Relaxed surfaces of La2ZrS5 (Pnma)

Miller indices refer to the conventional cell with roughly a = 11.4 Å, b = 8.2 Å, c = 7.4 Å. A slab's termination, or an adsorbate's site, needn't be the most stable one. Unless it was free, the lattice is the bulk crystal's, which may come from another functional.

A (001) slab (16 La, 40 S and 8 Zr atoms), relaxed in r2SCAN+rVV10:
64
Lattice="8.2226 0 0 0 11.5008 0 0 0 29.3625" pbc="T T F"
S 2.056 3.471 7.829
S 4.193 6.799 7.787
S 8.141 6.799 7.787
S 6.167 3.597 8.121
S 2.056 11.432 8.384
S 6.167 11.461 8.522
Zr 2.056 5.795 8.721
La 0.021 9.48 8.799
La 4.09 9.48 8.799
La 0.034 2.095 9.314
La 4.078 2.095 9.314
Zr 6.167 5.64 9.534
S 2.056 7.989 10.294
S 6.167 8.165 10.344
S 0.254 4.914 10.471
S 3.857 4.914 10.471
S 6.167 2.231 11.494
S 0.17 10.682 11.475
S 3.941 10.682 11.475
S 2.056 2.147 11.711
S 6.167 5.632 12.391
La 0.004 7.671 12.411
La 4.107 7.671 12.411
Zr 6.167 11.371 12.462
La 4.127 3.699 13.174
La 8.207 3.699 13.174
Zr 2.056 0.093 13.344
S 2.056 5.752 13.288
S 6.167 9.245 13.946
S 2.056 9.106 13.985
S 4.376 0.857 14.158
S 7.958 0.857 14.158
S 4.376 6.607 15.205
S 7.958 6.607 15.205
S 2.056 3.355 15.377
S 6.167 3.494 15.417
Zr 2.056 5.843 16.018
S 2.056 0.002 16.074
La 4.127 9.449 16.189
La 8.207 9.449 16.189
Zr 6.167 5.621 16.901
La 0.004 1.92 16.952
La 4.107 1.92 16.952
S 6.167 11.382 16.971
S 2.056 7.897 17.651
S 0.17 4.931 17.887
S 3.941 4.931 17.887
S 6.167 7.981 17.868
S 0.254 10.665 18.891
S 3.857 10.665 18.891
S 6.167 2.415 19.019
S 2.056 2.239 19.069
Zr 6.167 11.391 19.829
La 0.034 7.846 20.048
La 4.078 7.846 20.048
Zr 2.056 0.044 20.641
La 0.021 3.73 20.563
La 4.09 3.73 20.563
S 6.167 5.71 20.841
S 2.056 5.681 20.979
S 6.167 9.348 21.242
S 2.056 9.222 21.533
S 4.193 1.049 21.576
S 8.141 1.049 21.576

A (011) slab (16 La, 40 S and 8 Zr atoms), relaxed in r2SCAN+rVV10:
64
Lattice="11.0644 0 0 0 11.5008 0 0 0 26.0292" pbc="T T F"
La 7.619 2.079 8.087
La 2.087 3.671 8.087
S 4.685 2.324 8.201
S 10.217 3.427 8.201
S 1.562 0.834 8.294
S 7.094 4.916 8.294
S 0.61 6.402 8.96
S 6.142 10.849 8.96
S 3.724 5.77 9.107
S 9.256 11.481 9.107
Zr 3.73 0.261 9.503
Zr 9.262 5.489 9.503
S 8.826 8.021 9.65
S 3.294 9.23 9.65
La 5.818 7.698 9.826
La 0.286 9.553 9.826
La 10.774 1.851 10.66
La 5.242 3.899 10.66
S 7.835 2.41 10.845
S 2.303 3.34 10.845
Zr 1.863 5.869 11.155
Zr 7.395 11.382 11.155
S 1.829 0.048 11.399
S 7.361 5.703 11.399
S 4.921 0.962 11.563
S 10.453 4.788 11.563
S 4.139 6.539 12.163
S 9.671 10.712 12.163
S 0.831 7.964 12.261
S 6.363 9.287 12.261
La 8.896 7.752 12.599
La 3.364 9.499 12.599
La 2.747 2.001 13.43
La 8.279 3.749 13.43
S 10.812 2.214 13.768
S 5.28 3.537 13.768
S 7.504 0.789 13.866
S 1.972 4.961 13.866
S 6.722 6.713 14.466
S 1.19 10.538 14.466
S 9.814 5.798 14.63
S 4.282 11.453 14.63
Zr 9.78 0.119 14.874
Zr 4.248 5.631 14.874
S 3.808 8.161 15.184
S 9.34 9.09 15.184
La 0.869 7.602 15.37
La 6.401 9.649 15.37
La 5.824 1.948 16.203
La 0.292 3.803 16.203
S 2.817 2.27 16.379
S 8.349 3.48 16.379
Zr 7.913 6.012 16.526
Zr 2.381 11.24 16.526
S 7.919 0.02 16.922
S 2.386 5.731 16.922
S 11.033 0.652 17.069
S 5.501 5.099 17.069
S 10.081 6.585 17.735
S 4.549 10.667 17.735
S 6.958 8.074 17.829
S 1.426 9.177 17.829
La 4.024 7.83 17.942
La 9.556 9.421 17.942

A (110) slab (16 La, 40 S and 8 Zr atoms), relaxed in r2SCAN+rVV10:
64
Lattice="7.4033 0 0 0 14.1379 0 0 0 30.4717" pbc="T T F"
S 0.363 1.34 8.864
S 4.779 12.643 8.936
S 6.593 5.231 8.979
S 4.868 8.356 8.98
La 3.027 0.641 9.746
La 0.215 7.748 9.801
S 3.109 3.487 9.875
Zr 0.512 3.545 10.232
S 7.058 10.515 10.167
Zr 4.438 10.529 10.279
La 4.219 6.111 10.712
La 6.921 13.348 10.734
S 2.35 12.243 11.119
S 2.67 8.799 11.402
S 1.423 5.51 11.68
S 1.173 1.569 11.893
S 6.056 3.859 12.107
S 4.698 0.677 12.176
S 6.224 7.789 12.205
S 5.058 11.25 12.603
La 3.21 3.139 13.029
La 0.463 10.159 12.967
S 0.429 12.983 13.512
Zr 3.155 13.083 13.462
S 4.172 5.836 13.631
Zr 6.902 5.772 13.676
La 4.1 8.688 14.043
La 6.902 1.567 14.141
S 1.301 7.6 14.483
S 1.023 4.063 14.888
S 2.573 11.021 14.922
S 2.379 0.8 15.064
S 5.024 13.338 15.407
S 4.831 3.117 15.55
S 6.38 10.075 15.584
S 6.102 6.538 15.989
La 0.501 12.571 16.331
La 3.303 5.45 16.429
S 3.231 8.302 16.841
Zr 0.501 8.366 16.795
Zr 4.248 1.055 17.01
S 6.975 1.155 16.96
La 4.193 10.999 17.443
La 6.94 3.979 17.505
S 2.345 2.888 17.869
S 1.179 6.349 18.266
S 2.706 13.461 18.296
S 1.348 10.279 18.364
S 6.23 12.569 18.578
S 5.98 8.628 18.792
S 4.733 5.339 19.07
S 5.053 1.895 19.353
La 0.483 0.79 19.738
La 3.184 8.027 19.76
Zr 2.965 3.609 20.193
Zr 6.892 10.593 20.239
S 0.346 3.623 20.305
S 4.294 10.651 20.597
La 7.189 6.39 20.67
La 4.376 13.497 20.725
S 2.624 1.495 21.535
S 2.535 5.782 21.492
S 0.811 8.907 21.493
S 7.04 12.798 21.608

A (211) slab (24 La, 60 S and 12 Zr atoms), relaxed in r2SCAN+rVV10:
96
Lattice="11.0644 0 0 -1.1571 15.917 0 0 0 27.6129" pbc="T T F"
S 6.499 11.647 7.511
S 8.2 2.553 7.928
S 1.548 9.482 8.433
La 5.434 2.775 8.497
S 0.058 4.285 8.547
S 3.18 4.515 8.932
La 4.183 10.356 8.883
S 2.701 12.676 8.912
S 4.552 15.803 8.917
S 6.545 5.723 9.008
La 1.631 15.281 9.14
Zr 8.102 11.982 9.232
S -0.546 13.135 9.356
Zr 8.713 4.456 9.502
La 1.454 6.825 9.479
S 0.301 0.702 9.825
S 9.388 10.031 9.828
S 9.695 6.764 10.027
La 8.327 0.799 10.209
Zr 0.745 11.059 10.262
Zr 1.249 3.084 10.397
S 3.54 1.879 10.613
S 4.178 7.85 10.605
La 7.289 8.089 10.611
S 6.277 10.91 10.703
S 6.783 3.082 10.877
La 4.669 13.556 10.946
S 7.583 13.852 10.929
La 4.692 5.054 11.401
S 9.885 3.52 11.496
S 2.995 11.019 11.63
S 1.755 5.195 11.843
S 0.835 8.704 11.796
S 2.023 14.555 11.764
La -0.927 14.73 12.167
S 6.199 0.17 12.384
S 7.285 5.884 12.613
S -0.325 11.853 12.666
La 10.213 6.295 12.824
S 9.218 0.684 13.035
S 1.409 1.979 12.992
Zr 3.113 8.531 12.961
S 8.62 8.742 13.051
La 7.717 11.541 13.059
Zr 3.662 0.776 13.173
La 7.759 3.166 13.564
S 5.591 9.396 13.629
S 4.713 3.066 13.818
S 5.194 12.851 13.795
S 4.316 6.521 13.984
La 2.149 12.751 14.049
Zr 6.245 15.141 14.44
La 2.19 4.376 14.554
S 1.287 7.175 14.562
S 8.498 13.938 14.621
S 0.689 15.233 14.578
Zr 6.795 7.386 14.652
La -0.306 9.622 14.789
S 10.232 4.064 14.947
S 2.622 10.033 15
S 3.708 15.747 15.229
La 10.835 1.187 15.446
S 7.884 1.362 15.849
S 9.072 7.213 15.817
S 8.152 10.722 15.77
S 6.913 4.898 15.983
S 0.022 12.397 16.117
La 5.215 10.863 16.212
S 2.324 2.065 16.684
La 5.238 2.361 16.667
S 3.124 12.835 16.736
S 3.63 5.007 16.909
La 2.619 7.828 17.002
S 5.729 8.067 17.008
S 6.367 14.038 17
Zr 8.658 12.833 17.216
Zr 9.162 4.858 17.351
La 1.58 15.118 17.404
S 0.212 9.153 17.586
S 0.519 5.886 17.785
S 9.606 15.215 17.788
La 8.453 9.092 18.134
Zr 1.194 11.461 18.111
S 10.453 2.782 18.257
Zr 1.806 3.935 18.381
La 8.277 0.636 18.473
S 3.362 10.194 18.604
S 5.355 0.114 18.696
S 7.206 3.241 18.701
La 5.724 5.561 18.73
S 6.728 11.402 18.681
S 9.849 11.632 19.066
La 4.474 13.142 19.116
S 8.36 6.435 19.179
S 1.707 13.364 19.684
S 3.409 4.27 20.102
